Relaxed structures: R-3c GaF3(10-14) on R-3 BaSnF6(01-12)

1 cell of GaF3(10-14) on 1 of BaSnF6(01-12), with [1-210] along [01-1-1]; the film is strained by +3.1% and +1.1% in the plane and −0.4% along its normal. The learned potential PET-MAD placed the film on the substrate, for up to three pairs of terminations. DFT then relaxed up to 6 Å on each side of the interface, with the rest of the substrate held and the rest of the film rigid, and the same atoms of each slab alone.

The strained slab of R-3c GaF3(10-14) alone (42 F and 14 Ga atoms), relaxed in r2SCAN+rVV10:
56
Lattice="4.8797 0 0 0 7.32 0 0 0 32" pbc="T T F"
F 2.966 2.751 6.83
F 1.558 6.389 6.816
Ga 2.269 2.517 8.385
Ga 2.236 6.174 8.382
F 2.793 0.687 8.518
F 1.706 4.347 8.529
F 0.653 2.037 9.198
F 3.853 5.699 9.197
F 3.18 2.839 9.986
F 1.326 6.501 9.982
F 4.144 0.461 10.929
Ga 4.708 2.283 10.902
F 0.363 4.122 10.929
Ga 4.679 5.942 10.9
F 1.383 1.779 11.819
F 3.123 5.433 11.816
F 3.809 2.566 12.543
F 0.696 6.223 12.541
F 2.822 0.22 13.464
Ga 2.256 2.051 13.472
F 1.674 3.879 13.479
Ga 2.252 5.71 13.467
F 0.701 1.508 14.399
F 3.809 5.189 14.403
F 3.137 2.304 15.117
F 1.375 5.975 15.12
Ga 4.692 1.776 16.045
F 0.383 3.606 16.042
Ga 4.696 5.437 16.05
F 4.114 7.265 16.057
F 1.369 1.256 16.981
F 3.141 4.894 16.978
F 3.814 2.041 17.698
F 0.697 5.69 17.695
Ga 2.256 1.503 18.628
F 1.674 3.332 18.635
Ga 2.252 5.162 18.624
F 2.822 6.992 18.62
F 0.701 0.96 19.556
F 3.809 4.642 19.559
F 3.123 1.772 20.28
F 1.387 5.436 20.281
Ga 4.673 1.256 21.195
F 0.366 3.076 21.178
Ga 4.72 4.917 21.199
F 4.141 6.736 21.179
F 1.325 0.705 22.102
F 3.196 4.367 22.121
F 3.829 1.504 22.896
F 0.688 5.161 22.898
F 1.724 2.871 23.614
F 2.814 6.533 23.605
Ga 2.216 1.031 23.718
Ga 2.299 4.699 23.73
F 1.333 0.75 25.176
F 3.095 4.45 25.241
